Computed properties of Zr6Cr3CuIr2 (Cmmm)

Zr6Cr3CuIr2 was modelled from Zr2CrPt (P4/mmm; itself a constructed crystal) by replacing 66.7% of the Pt by Ir in an ordered pattern, then replacing Pt by Cu.

Method
r2SCAN: meta-GGA DFT (our DFT code), gave the structure
HSE06: hybrid DFT (our DFT code), relaxed for itself
PBEsol: plane-wave DFT (our DFT code), relaxed for itself

Computing times, on virtual CPUs of a shared AMD EPYC server
Method | k-points | One run
r2SCAN (our DFT code) | 7×5×7 | 96 s on 2 CPUs
PBEsol (our DFT code) | 7×5×7 | 2 min on 1 CPU
TM (VASP) | 7×5×7 | not given
r2SCAN+rVV10 (our DFT code) | 7×5×7 | 79 s on 2 CPUs
HSE06 (our DFT code) | 7×5×7 | 4.6 min on 16 CPUs
PBEsol+DMFT (w2dynamics) | 8×6×8 | not given
One run is the wall time to compute the 12-atom cell from scratch, at fixed geometry with those k-points, plus any analysis of its bands, orbitals and charges, which differs between methods. DMFT's k-points and times are for primitive cells, which can have fewer atoms, and one run covers its bands and all the iterations of its loop.

r2SCAN tends to overstate a metal's moments. HSE06 tends to make a metal's bands too wide and its moments too large, so a GGA is often nearer to measurement. Bulk Zr6Cr3CuIr2 was computed with parallel spins. At its relaxed geometry under PBEsol, one antiparallel start ends within 15 meV per magnetic atom, so the true order is left open. That test may not hold for r2SCAN, which finds much larger moments.

Structure
The crystal is orthorhombic (Cmmm). Its primitive cell in POSCAR format:
Zr6Cr3CuIr2
1.0
-3.2693 -3.2693 0
0 0 -6.5998
6.5303 -3.261 0
Cr Zr Ir Cu
3 6 2 1
Direct
0.5005 0 0.001
0.8328 0 0.6657
0.1667 0 0.3333
0.0001 0.7498 0.0002
0.3333 0.7498 0.6665
0.6667 0.7477 0.3333
0.0001 0.2502 0.0002
0.3333 0.2502 0.6665
0.6667 0.2523 0.3333
0.5003 0.5 0.0006
0.833 0.5 0.6661
0.1667 0.5 0.3333

Properties
Method | Formation energy (eV/atom) | Spin moment per atom (μB) | Volume per atom (Å³) | Bulk modulus (GPa)
r2SCAN | −0.283 | 0.33 | 17.61 | n/a
HSE06 | n/a | 0.53 | n/a | n/a
PBEsol | −0.257 | 0.18 | 16.74 | 160

It has no band gap in r2SCAN, and the states at the Fermi level are mainly Zr d and Cr d. It has none in HSE06 either. OFR2 in the program VASP has no result, as it failed a test of convergence. Dynamical mean-field theory (PBEsol+DMFT in w2dynamics; U = 4.5 eV and J = 0.7 eV on Cr d) describes the paramagnet at 600 K. Such results depend on U and J. The paramagnet is a metal whose quasiparticles are damped, so its mass enhancement is rough. It has a mass enhancement of 1.9 and unscreened d moments of up to 1.4 μB.

Stability
At 0 K, r2SCAN finds no imaginary vibration at the zone centre.